Relaxed structures from a DFT study of these cases:
- HfCl4 adsorbed on a full inhibitor layer of butylphosphonic acid (bound by BuPO3H2 + OH* → PC4H10O3* + H2O; 3.4 per nm²) on amorphous TiO2 with 4.1 OH per nm²
- the reaction [C4H10O3P]H* + HfCl4 → [C4H10O3P]HfCl3* + HCl at a full inhibitor layer of butylphosphonic acid (bound by BuPO3H2 + OH* → PC4H10O3* + H2O; 3.4 per nm²) on amorphous TiO2 with 4.1 OH per nm²
- the reaction O-H* + HfCl4 → O-HfCl3* + HCl at a full inhibitor layer of butylphosphonic acid (bound by BuPO3H2 + OH* → PC4H10O3* + H2O; 3.4 per nm²) on amorphous TiO2 with 4.1 OH per nm²
- HfCl4 adsorbed on a full inhibitor layer of butylphosphonic acid (bound by BuPO3H2 + OH* → PC4H10O3* + H2O; 3.4 per nm²), less one molecule per cell, on amorphous TiO2 with 4.1 OH per nm²
- the reaction [C4H10O3P]H* + HfCl4 → [C4H10O3P]HfCl3* + HCl at a full inhibitor layer of butylphosphonic acid (bound by BuPO3H2 + OH* → PC4H10O3* + H2O; 3.4 per nm²), less one molecule per cell, on amorphous TiO2 with 4.1 OH per nm²
- the reaction O-H* + HfCl4 → O-HfCl3* + HCl at a full inhibitor layer of butylphosphonic acid (bound by BuPO3H2 + OH* → PC4H10O3* + H2O; 3.4 per nm²), less one molecule per cell, on amorphous TiO2 with 4.1 OH per nm²

They can include metastable forms and reference structures, such as a clean host or a free molecule. Learned potentials proposed many of the starting structures, and made any amorphous part.

A slab (C20Cl4H51HfO85P5Ti36), relaxed in r2SCAN+rVV10 with the first 47 atoms held:
202
Lattice="13 0 0 -6.5 11.2583 0 0 0 32.5" pbc="T T F"
O 7.145 3.862 6
O -3.152 5.491 6.403
O 4.19 3.112 6.476
O 3.922 0.177 6.751
Ti 8.773 4.061 6.781
O -2.293 8.465 6.923
O 9.6 2.466 7.042
Ti 5.65 3.967 7.07
Ti -2.344 6.75 7.476
Ti 3.905 1.723 7.724
O 5.365 5.664 7.66
Ti -2.189 10.043 7.885
O -0.652 6.258 7.987
Ti 9.406 1.253 8.396
O 8.118 4.448 8.43
O 4.618 8.38 8.356
O 4.009 11.092 8.418
O 5.609 2.754 8.466
O 7.615 0.843 8.588
O 2.293 1.978 8.579
O -0.467 9.516 8.633
O -3.709 9.711 8.83
Ti 5.281 6.845 9.042
O 4.681 0.531 9.054
O -3.212 6.684 9.059
O 7.301 7.459 9.077
O 1.489 4.777 9.332
O 6.505 10.214 9.358
Ti 4.756 9.804 9.48
Ti 6.247 1.338 9.596
Ti 8.244 5.801 9.605
Ti 0.101 5.889 9.558
Ti -5.105 9.102 9.731
O 9.809 2.031 9.945
O 3.756 6.204 9.909
Ti 1.299 1.832 10.098
Ti 0.307 9.35 10.187
O 2.165 9.78 10.227
O -0.526 1.768 10.281
O 6.402 5.481 10.282
O 0.693 7.411 10.531
Ti 2.87 4.807 10.566
O -1.097 5.112 10.661
O 4.293 3.589 10.766
O 5.373 8.192 10.752
O -0.17 11.157 10.923
O 1.778 0.325 10.963
O 6.785 2.584 11.092
O 8.877 5.012 11.141
Ti 10.99 1.419 11.198
O 1.833 3.079 11.337
O -1.381 8.986 11.328
O 4.378 10.714 11.278
O -4.425 8.818 11.439
Ti 5.811 4.261 11.45
Ti -2.467 4.959 11.814
Ti 2.654 10.145 11.933
O 10.716 3.067 12.11
O 2.008 5.55 12.095
O 8.789 0.721 12.163
Ti 1.524 7.305 12.275
Ti -2.89 8.586 12.327
O 4.715 5.639 12.357
Ti 5.061 7.566 12.384
O 3.125 8.178 12.351
O 0.935 9.333 12.418
O -2.554 6.776 12.474
Ti 2.139 0.034 12.741
Ti 7.468 1.845 12.697
Ti -0.718 10.367 12.679
O -2.692 10.536 12.851
O 6.784 7.08 13.01
O 11.937 1.185 13.078
Ti 1.956 3.339 13.206
O 6.233 0.753 13.381
O 6.302 3.929 13.37
O 5.401 9.052 13.516
O 2.174 1.594 13.601
O -2.14 4.8 13.739
O -5.6 10.362 13.673
Ti -1.348 3.059 13.779
O 0.344 3.763 13.845
O 0.395 6.806 13.755
H 0.366 5.848 13.947
Ti 5.306 10.858 14.027
O 8.422 2.651 14.104
O -3.841 8.198 14.051
Ti 7.263 8.419 14.086
O -0.984 9.114 14.131
O 3.333 3.978 14.191
Ti 4.788 5.011 14.164
O 3.472 10.706 14.255
Ti -3.044 6.419 14.373
O 4.228 6.747 14.602
O 8.516 5.492 14.944
H 4.774 0.052 15.054
Ti 7.365 4.087 15.159
O 10.956 2.513 15.301
Ti -0.274 7.956 15.298
O 1.492 8.771 15.263
O -1.848 6.958 15.547
O 5.943 5.18 15.642
O 7.746 0.563 15.725
Ti 9.253 1.96 15.7
H -4.192 10.995 15.689
O 6.148 2.549 15.824
O 6.664 7.991 15.752
O 5.788 11.146 15.789
Ti 2.666 9.92 15.867
C 4.959 0.191 16.114
Ti 5.027 7.3 16.136
H 3.586 1.841 16.209
P 6.429 1.156 16.334
O 4.011 8.813 16.345
O 0.548 6.098 16.437
O 8.539 3.292 16.538
H -1.383 10.475 16.568
C 2.515 0.039 16.72
O 10.112 0.496 16.829
C 3.767 0.908 16.75
O 0.571 3.586 16.791
H -2.22 4.797 16.757
H 1.668 0.655 17.035
P 11.661 0.404 17.143
H 0.005 2.729 17.106
O -0.37 8.678 17.146
O 3.496 4.466 17.243
P 0.078 4.943 17.302
H -3.057 9.417 17.333
H 1.533 7.077 17.438
H 2.96 3.696 17.525
H -4.794 9.458 17.541
O -0.743 1.694 17.59
H 8.998 6.4 17.575
O 1.729 10.04 17.65
C -3.891 10.068 17.61
C -1.658 4.862 17.69
H 3.998 1.17 17.785
O 4.736 6.486 17.848
O 6.692 1.205 17.902
H 6.12 9.696 18.046
H 6.346 4.068 18.135
P 0.78 8.946 18.129
H 7.383 0.568 18.156
H -1.791 3.904 18.206
H -1.719 6.968 18.197
O 1.622 7.61 18.276
C 5.4 10.425 18.429
P 4.257 5.148 18.451
C -2.134 6.025 18.565
C 9.348 6.153 18.584
H 4.459 9.887 18.572
H -3.761 10.362 18.656
O 0.771 5.163 18.752
H 8.9 5.185 18.834
H 0.955 6.117 18.927
C 5.633 4.142 18.96
H 5.212 3.141 19.106
Cl 2.349 2.393 19.314
H -3.568 8.155 19.4
H 7.829 7.433 19.47
H 0.319 0.338 19.561
O 3.327 5.328 19.636
H -1.76 5.874 19.583
C -4.105 7.22 19.569
H -0.572 10.171 19.589
C 0.157 9.366 19.737
C 5.895 11.04 19.739
H 2.39 11.234 19.653
H 7.998 3.317 20.005
H 11.675 0.524 20.098
H 6.811 5.574 20.069
H -0.396 8.49 20.089
C 6.299 4.626 20.251
H 6.853 9.251 20.439
H 7.48 0.635 20.477
H -3.918 6.915 20.601
C 1.804 11.179 20.577
Hf 1.813 4.315 20.726
C 7.287 3.597 20.791
H 2.046 9.037 20.751
C 1.238 9.773 20.756
C 6.127 9.984 20.81
H 6.731 2.686 21.04
H 5.537 4.818 21.01
H 5.2 9.426 20.989
Cl -0.302 3.328 21.199
Cl 1.089 6.474 21.494
H 9.655 1.295 21.583
H 0.781 9.697 21.746
C 9.185 0.324 21.752
H 8.629 4.982 21.782
H 3.482 10.852 21.909
H -5.426 11.131 21.942
C 8.028 4.102 22.02
C 6.634 10.6 22.107
H 8.7 3.346 22.426
H 12.421 0.07 22.5
Cl 3.137 3.689 22.538
H 8.606 0.385 22.675
H 7.325 4.384 22.808
H 6.801 9.842 22.872

A slab (C20Cl4H51HfO85P5Ti36), relaxed in r2SCAN+rVV10 with the first 47 atoms held:
202
Lattice="13 0 0 -6.5 11.2583 0 0 0 32.5" pbc="T T F"
O 7.145 3.862 6
O -3.152 5.491 6.403
O 4.19 3.112 6.476
O 3.922 0.177 6.751
Ti 8.773 4.061 6.781
O -2.293 8.465 6.923
O 9.6 2.466 7.042
Ti 5.65 3.967 7.07
Ti -2.344 6.75 7.476
Ti 3.905 1.723 7.724
O 5.365 5.664 7.66
Ti -2.189 10.043 7.885
O -0.652 6.258 7.987
Ti 9.406 1.253 8.396
O 8.118 4.448 8.43
O 4.618 8.38 8.356
O 4.009 11.092 8.418
O 5.609 2.754 8.466
O 7.615 0.843 8.588
O 2.293 1.978 8.579
O -0.467 9.516 8.633
O -3.709 9.711 8.83
Ti 5.281 6.845 9.042
O 4.681 0.531 9.054
O -3.212 6.684 9.059
O 7.301 7.459 9.077
O 1.489 4.777 9.332
O 6.505 10.214 9.358
Ti 4.756 9.804 9.48
Ti 6.247 1.338 9.596
Ti 8.244 5.801 9.605
Ti 0.101 5.889 9.558
Ti -5.105 9.102 9.731
O 9.809 2.031 9.945
O 3.756 6.204 9.909
Ti 1.299 1.832 10.098
Ti 0.307 9.35 10.187
O 2.165 9.78 10.227
O -0.526 1.768 10.281
O 6.402 5.481 10.282
O 0.693 7.411 10.531
Ti 2.87 4.807 10.566
O -1.097 5.112 10.661
O 4.293 3.589 10.766
O 5.373 8.192 10.752
O -0.17 11.157 10.923
O 1.778 0.325 10.963
O 6.784 2.579 11.103
O 8.882 5.013 11.142
Ti 10.989 1.42 11.2
O 1.832 3.081 11.334
O -1.377 8.979 11.341
O 4.378 10.717 11.268
Ti 5.813 4.261 11.446
O -4.437 8.821 11.442
Ti -2.464 4.962 11.818
Ti 2.659 10.133 11.916
O 10.719 3.07 12.117
O 2.016 5.545 12.1
O 8.807 0.709 12.173
O 4.725 5.653 12.348
Ti 1.532 7.308 12.265
Ti -2.898 8.587 12.318
Ti 5.068 7.584 12.393
O 3.134 8.187 12.352
O 0.946 9.317 12.41
O -2.559 6.778 12.479
Ti 2.152 0.044 12.744
Ti 7.468 1.812 12.695
Ti -0.71 10.326 12.726
O -2.693 10.52 12.868
O 6.789 7.11 13.011
O 11.929 1.183 13.098
Ti 1.965 3.353 13.2
O 6.252 0.721 13.41
O 6.307 3.955 13.371
O 5.401 9.096 13.519
O 2.214 1.609 13.593
O -2.122 4.812 13.747
O 0.396 6.82 13.731
O -5.58 10.392 13.705
Ti -1.349 3.063 13.786
O 0.351 3.746 13.845
H 0.391 5.866 13.942
O -3.843 8.204 14.046
O 8.414 2.633 14.102
Ti 7.274 8.455 14.08
Ti 5.301 10.882 14.086
O 3.333 4.006 14.197
Ti 4.793 5.029 14.153
O -0.935 9.122 14.165
Ti -3.039 6.429 14.379
O 3.484 10.778 14.358
O 4.257 6.777 14.575
O 8.533 5.467 14.958
Ti 7.36 4.085 15.137
H -1.719 11.252 15.163
O 10.943 2.529 15.312
Ti -0.213 7.915 15.347
O 1.505 8.81 15.265
O -1.878 7.02 15.549
O 5.943 5.191 15.644
Ti 9.248 1.937 15.697
O 6.118 2.541 15.745
O 6.682 8.013 15.747
H -4.206 11.069 15.684
O 7.73 0.573 15.799
Ti 2.665 9.923 15.94
O 5.814 11.174 15.857
Ti 5.053 7.313 16.115
C 4.961 0.179 16.218
H 3.602 1.843 16.314
O 0.469 6.115 16.276
P 6.406 1.189 16.356
O 4.029 8.808 16.353
O 8.487 3.239 16.562
C 2.493 0.043 16.733
H -1.354 10.476 16.693
C 3.754 0.892 16.833
O 0.562 3.636 16.777
H -2.244 4.815 16.776
O 10.122 0.537 16.879
H 1.651 0.652 17.074
H -0.015 2.774 17.113
P 11.672 0.471 17.183
O 3.423 4.618 17.207
P 0.063 5.014 17.223
O -0.296 8.614 17.187
H -3.119 9.367 17.228
H 2.829 3.877 17.432
H -4.855 9.434 17.444
H 9.005 6.504 17.546
C -3.939 10.019 17.546
O -0.737 1.773 17.615
C -1.657 4.919 17.691
O 1.776 9.995 17.715
H 3.952 1.122 17.883
O 6.582 1.293 17.935
O 4.79 6.537 17.866
H 6.164 4.031 17.955
H 7.276 1.914 18.202
H -1.757 3.973 18.236
H -1.721 7.034 18.178
P 0.688 9.091 18.256
H 4.927 9.618 18.274
P 4.226 5.224 18.425
C -2.139 6.095 18.548
C 5.385 10.573 18.528
O 0.835 5.351 18.612
C 9.341 6.224 18.551
H 1.111 6.314 18.584
H -3.799 10.248 18.607
H 6.463 10.418 18.638
C 5.539 4.103 18.849
H 8.892 5.247 18.758
O 1.432 7.824 18.862
H 5.056 3.129 18.98
H -0.917 10.57 19.098
Cl 2.235 2.513 19.35
H 8.065 3.321 19.4
H 7.807 7.491 19.442
H -3.58 8.188 19.45
O 3.325 5.439 19.632
H -1.774 5.952 19.57
C -4.133 7.255 19.566
C -0.258 9.834 19.568
H 10.237 0.139 19.655
C 4.79 11.14 19.822
H 1.406 7.688 19.859
H 6.826 5.442 19.956
H -0.9 9.035 19.961
H 11.806 0.81 20.086
C 6.369 4.457 20.082
C 7.459 3.412 20.315
H 1.204 11.256 20.262
H 6.984 2.439 20.484
Hf 1.732 4.498 20.629
H -3.981 6.909 20.59
H 4.33 9.236 20.714
C 0.554 10.484 20.686
H 5.722 4.515 20.962
C 4.884 10.146 20.973
Cl -0.476 3.726 21.062
H 5.929 9.846 21.104
H 1.21 9.746 21.161
H 5.501 0.596 21.26
H 8.903 4.691 21.304
C 8.381 3.748 21.478
Cl 1.185 6.754 21.53
H 9.142 2.978 21.619
C -0.367 11.095 21.738
H -1.05 10.322 22.106
H 3.309 11.043 22.163
C 4.351 10.733 22.272
H 7.817 3.842 22.408
Cl 2.922 3.843 22.525
H 11.426 0.357 22.564
H 7.594 1.213 22.564
C 6.895 0.446 22.905
H 4.401 10.011 23.089
H 0.972 10.943 23.434
H 6.215 0.909 23.62

A slab (C20H51O85P5Ti36), relaxed in r2SCAN+rVV10 with the first 47 atoms held:
197
Lattice="13 0 0 -6.5 11.2583 0 0 0 30" pbc="T T F"
O 7.145 3.862 6
O -3.152 5.491 6.403
O 4.19 3.112 6.476
O 3.922 0.177 6.751
Ti 8.773 4.061 6.781
O -2.293 8.465 6.923
O 9.6 2.466 7.042
Ti 5.65 3.967 7.069
Ti -2.344 6.75 7.475
Ti 3.905 1.723 7.724
O 5.365 5.664 7.66
Ti -2.189 10.043 7.885
O -0.652 6.258 7.987
Ti 9.406 1.253 8.396
O 8.118 4.448 8.43
O 4.618 8.38 8.356
O 4.009 11.092 8.418
O 5.609 2.754 8.466
O 7.615 0.843 8.588
O 2.293 1.978 8.579
O -0.467 9.516 8.633
O -3.709 9.711 8.83
Ti 5.281 6.845 9.042
O 4.681 0.531 9.054
O -3.212 6.684 9.059
O 7.301 7.459 9.077
O 1.489 4.777 9.332
O 6.505 10.214 9.357
Ti 4.756 9.804 9.48
Ti 6.247 1.338 9.596
Ti 8.244 5.801 9.605
Ti 0.101 5.889 9.558
Ti -5.105 9.102 9.731
O 9.809 2.031 9.945
O 3.756 6.204 9.909
Ti 1.299 1.832 10.098
Ti 0.307 9.35 10.187
O 2.165 9.78 10.227
O -0.526 1.768 10.281
O 6.402 5.481 10.282
O 0.693 7.411 10.531
Ti 2.87 4.807 10.566
O -1.097 5.112 10.661
O 4.293 3.589 10.766
O 5.373 8.192 10.752
O -0.17 11.157 10.923
O 1.778 0.325 10.963
O 6.791 2.572 11.109
O 8.886 5.011 11.141
Ti 10.99 1.416 11.199
O 1.822 3.086 11.335
O -1.359 8.971 11.347
O 4.368 10.722 11.256
Ti 5.821 4.257 11.437
O -4.442 8.818 11.446
Ti -2.461 4.949 11.817
Ti 2.663 10.12 11.912
O 10.707 3.058 12.129
O 2.004 5.539 12.103
O 8.81 0.699 12.202
O 4.729 5.651 12.306
Ti 1.535 7.311 12.27
O 3.135 8.194 12.347
Ti -2.889 8.582 12.294
Ti 5.092 7.589 12.41
O 0.946 9.319 12.416
O -2.542 6.77 12.472
Ti 2.193 0.088 12.747
Ti 7.481 1.812 12.703
Ti -0.7 10.351 12.734
O -2.669 10.516 12.852
O 6.831 7.143 12.961
O 11.912 1.172 13.107
Ti 1.963 3.394 13.204
O 6.251 0.74 13.423
O 6.324 3.993 13.365
O 5.456 9.157 13.47
O 2.302 1.656 13.584
O -2.124 4.798 13.75
O -5.509 10.445 13.739
Ti -1.375 3.038 13.809
O 0.414 6.842 13.754
O 0.335 3.704 13.855
H 0.334 5.887 13.931
O -3.786 8.216 14.036
Ti 7.335 8.505 14.009
O 8.392 2.62 14.14
Ti 4.794 5.069 14.115
Ti 5.286 10.894 14.128
O 3.291 4.107 14.225
O -0.886 9.209 14.232
Ti -3.006 6.43 14.372
O 4.386 6.853 14.443
O 3.485 10.774 14.432
O 8.551 5.476 14.966
Ti 7.363 4.114 15.13
H 4.656 0.201 15.291
O 10.899 2.485 15.325
O 1.576 8.736 15.309
Ti -0.184 7.985 15.364
O -1.8 6.983 15.512
O 5.936 5.26 15.631
Ti 9.202 1.906 15.745
O 6.055 2.63 15.699
O 6.772 8.044 15.674
H 2.116 0.185 15.85
O 7.634 0.631 15.936
O 5.824 11.232 15.889
Ti 2.754 9.825 16.024
Ti 5.207 7.251 16.064
O 4.142 8.763 16.337
C 4.879 0.327 16.353
P 6.334 1.331 16.422
O 0.608 6.131 16.426
O 8.458 3.246 16.578
H 3.546 2.002 16.657
H -2.234 4.901 16.691
O 0.509 3.641 16.798
H 2.282 6.135 16.758
H -3.251 9.424 16.815
H -1.408 10.595 16.752
C 2.417 0.185 16.901
O 10.098 0.471 16.93
O 3.266 6.055 16.916
C 3.697 0.997 17.063
H -0.049 2.824 17.144
P 11.655 0.459 17.228
O -0.36 8.69 17.168
P 0.065 5.021 17.32
H 1.62 0.707 17.439
H -4.913 9.489 17.367
C -3.957 10.013 17.407
C -1.696 4.978 17.636
O -0.831 1.774 17.713
H 8.79 6.276 17.686
O 1.853 9.777 17.791
O 5.317 6.704 17.94
O 6.523 1.635 17.981
H 3.926 1.112 18.129
H 7.212 2.311 18.088
H -1.84 4.018 18.146
H -1.94 7.087 18.064
H 5.285 9.494 18.118
H 4.68 3.869 18.167
P 0.604 9.065 18.308
P 3.955 6.112 18.36
H -3.608 10.006 18.444
C -2.223 6.126 18.499
C 5.48 10.496 18.496
O 0.737 5.168 18.749
C 9.26 6.081 18.658
H 6.555 10.575 18.688
C 4.129 4.429 18.93
H 8.954 5.07 18.947
H -0.813 10.881 18.886
H 3.108 4.034 18.953
H 0.709 6.106 19.044
O 1.006 7.809 19.128
H 2.07 7.507 19.207
O 3.225 6.956 19.362
H -3.891 8.097 19.427
C -0.31 10.093 19.447
H 6.621 5.165 19.513
H -1.756 6.069 19.489
H 3.625 10.651 19.575
H 7.68 7.119 19.738
C 8.769 7.093 19.684
H 6.702 3.447 19.848
C 4.695 10.741 19.785
H -1.087 9.448 19.872
H 7.878 0.009 20.072
H 11.37 0.504 20.141
C 6.326 4.4 20.236
C 4.803 4.326 20.307
H 4.899 8.726 20.49
C 0.566 10.7 20.539
H -3.848 6.859 20.681
H 4.507 3.382 20.775
H 5.828 1.159 20.87
C 5.084 9.738 20.866
H 4.417 5.118 20.958
H 6.162 9.811 21.053
H 1.035 9.9 21.121
C 6.281 0.359 21.467
H 8.054 4.638 21.532
C 6.965 4.682 21.587
H 6.689 5.677 21.944
H -1.048 11.059 21.915
H 3.243 9.854 21.999
H 7.96 1.56 22.129
C 4.318 9.957 22.162
H 6.638 3.957 22.335
C 7.158 0.955 22.559
H 4.495 10.959 22.562
H 4.608 9.235 22.928
H 7.623 0.169 23.159
H 6.584 1.592 23.233

A slab (C20H51O85P5Ti36), relaxed in r2SCAN+rVV10 with the first 47 atoms held:
197
Lattice="13 0 0 -6.5 11.2583 0 0 0 30" pbc="T T F"
O 7.145 3.862 6
O -3.152 5.491 6.403
O 4.19 3.112 6.476
O 3.922 0.177 6.751
Ti 8.773 4.061 6.781
O -2.293 8.465 6.923
O 9.6 2.466 7.042
Ti 5.65 3.967 7.07
Ti -2.344 6.75 7.475
Ti 3.905 1.723 7.724
O 5.365 5.664 7.66
Ti -2.189 10.043 7.885
O -0.652 6.258 7.987
Ti 9.406 1.253 8.396
O 8.118 4.448 8.43
O 4.618 8.38 8.356
O 4.009 11.092 8.418
O 5.609 2.754 8.466
O 7.615 0.843 8.588
O 2.293 1.978 8.579
O -0.467 9.516 8.633
O -3.709 9.711 8.83
Ti 5.281 6.845 9.042
O 4.681 0.531 9.054
O -3.212 6.684 9.059
O 7.301 7.459 9.077
O 1.489 4.777 9.332
O 6.505 10.214 9.357
Ti 4.756 9.804 9.48
Ti 6.247 1.338 9.596
Ti 8.244 5.801 9.605
Ti 0.101 5.889 9.558
Ti -5.105 9.102 9.731
O 9.809 2.031 9.945
O 3.756 6.204 9.909
Ti 1.299 1.832 10.098
Ti 0.307 9.35 10.187
O 2.165 9.78 10.227
O -0.526 1.768 10.281
O 6.402 5.481 10.282
O 0.693 7.411 10.531
Ti 2.87 4.807 10.566
O -1.097 5.112 10.661
O 4.293 3.589 10.766
O 5.373 8.192 10.752
O -0.17 11.157 10.923
O 1.778 0.325 10.963
O 6.786 2.575 11.109
O 8.885 5.013 11.14
Ti 10.99 1.417 11.198
O 1.824 3.083 11.337
O -1.357 8.97 11.347
O 4.373 10.72 11.261
Ti 5.817 4.26 11.441
O -4.449 8.811 11.448
Ti -2.461 4.949 11.816
Ti 2.665 10.118 11.917
O 10.702 3.06 12.128
O 1.999 5.537 12.103
O 8.809 0.7 12.186
O 4.712 5.643 12.31
Ti 1.529 7.308 12.274
O 3.133 8.185 12.344
Ti -2.889 8.58 12.289
Ti 5.086 7.575 12.402
O 0.947 9.317 12.418
O -2.538 6.77 12.47
Ti 2.198 0.093 12.745
Ti 7.478 1.804 12.693
Ti -0.698 10.341 12.74
O -2.669 10.511 12.854
O 6.827 7.122 12.954
O 11.915 1.179 13.097
Ti 1.959 3.394 13.207
O 6.251 0.732 13.421
O 6.317 4.006 13.368
O 5.463 9.137 13.451
O 2.302 1.657 13.591
O -2.118 4.802 13.747
O -5.517 10.444 13.713
Ti -1.378 3.038 13.807
O 0.407 6.835 13.758
O 0.333 3.703 13.862
H 0.338 5.879 13.939
O -3.78 8.217 14.03
Ti 7.341 8.499 13.976
O 8.384 2.622 14.126
Ti 4.784 5.072 14.126
Ti 5.284 10.881 14.086
O 3.28 4.112 14.232
O -0.881 9.198 14.238
Ti -3.002 6.431 14.37
O 3.476 10.739 14.364
O 4.378 6.847 14.453
O 8.549 5.477 14.947
Ti 7.353 4.122 15.122
H 4.66 0.142 15.267
O 10.886 2.493 15.319
O 1.577 8.717 15.294
Ti -0.183 7.972 15.376
O -1.803 6.982 15.523
O 5.941 5.272 15.641
Ti 9.184 1.916 15.731
O 6.031 2.63 15.674
O 6.797 8.062 15.655
O 5.798 11.205 15.846
O 7.618 0.636 15.924
H -4.366 11.177 15.897
Ti 2.761 9.815 15.976
Ti 5.239 7.269 16.057
C 4.871 0.299 16.326
O 4.155 8.77 16.298
P 6.309 1.33 16.396
O 0.606 6.115 16.431
H 3.451 1.911 16.551
O 8.435 3.251 16.569
H -2.217 4.841 16.636
H -1.389 10.583 16.75
O 0.537 3.621 16.806
C 2.428 0.053 16.943
O 10.08 0.473 16.879
H 2.38 6.085 16.878
C 3.664 0.943 17.016
O 3.355 5.968 17.014
H -0.013 2.806 17.134
H -3.126 9.348 17.109
P 11.634 0.418 17.195
O -0.338 8.699 17.188
P 0.064 5.001 17.318
H 1.6 0.59 17.417
C -1.703 4.915 17.594
H 8.739 6.1 17.618
H -4.811 9.372 17.583
C -3.888 9.954 17.608
O -0.807 1.705 17.697
O 1.907 9.757 17.764
O 5.382 6.834 17.945
O 6.483 1.633 17.958
H 6.087 9.667 18.025
H 3.906 1.137 18.065
H 7.177 2.302 18.077
H -1.833 3.942 18.083
H -2.038 7.007 18.059
H 5.103 4.045 18.256
P 0.663 9.055 18.302
P 4.088 6.151 18.433
C 5.37 10.384 18.432
C -2.288 6.024 18.47
H 4.43 9.838 18.546
C 9.196 5.901 18.594
H -3.589 10.07 18.656
H 2.822 3.305 18.793
H 8.938 4.865 18.842
O 0.699 5.156 18.759
H 0.701 6.102 19.029
H -0.808 10.799 18.956
C 4.561 4.551 19.063
O 1.06 7.765 19.075
H 2.107 7.491 19.207
O 3.289 6.939 19.424
H -4.103 7.878 19.428
H -1.835 5.966 19.466
C -0.166 10.102 19.496
C 3.439 3.674 19.618
C 8.618 6.844 19.639
H 0.303 0.167 19.665
H 7.528 6.795 19.654
H 7.891 0.294 19.785
H 4.771 1.996 19.841
H 5.295 4.778 19.846
C 5.847 10.908 19.784
H 2.43 1.089 19.934
H -0.818 9.44 20.076
H 11.647 0.402 20.164
H 2.775 4.27 20.248
C 3.994 2.503 20.424
H 6.675 9.022 20.388
C 0.798 10.875 20.405
H 8.987 6.598 20.639
H 2.411 9.453 20.593
C 2.91 1.511 20.82
C 5.99 9.776 20.793
H 5.024 9.271 20.911
H 6.694 0.248 21.067
C 1.734 10.013 21.246
H 4.492 2.892 21.319
H 3.316 0.685 21.408
H 2.129 1.994 21.413
H 9.657 0.333 21.676
H 1.154 9.265 21.797
H -5.521 10.732 22.043
C 6.497 10.265 22.142
C 2.557 10.852 22.214
H 5.82 11.01 22.568
H 3.241 10.232 22.795
H 8.416 0.134 22.914
H 6.587 9.446 22.859
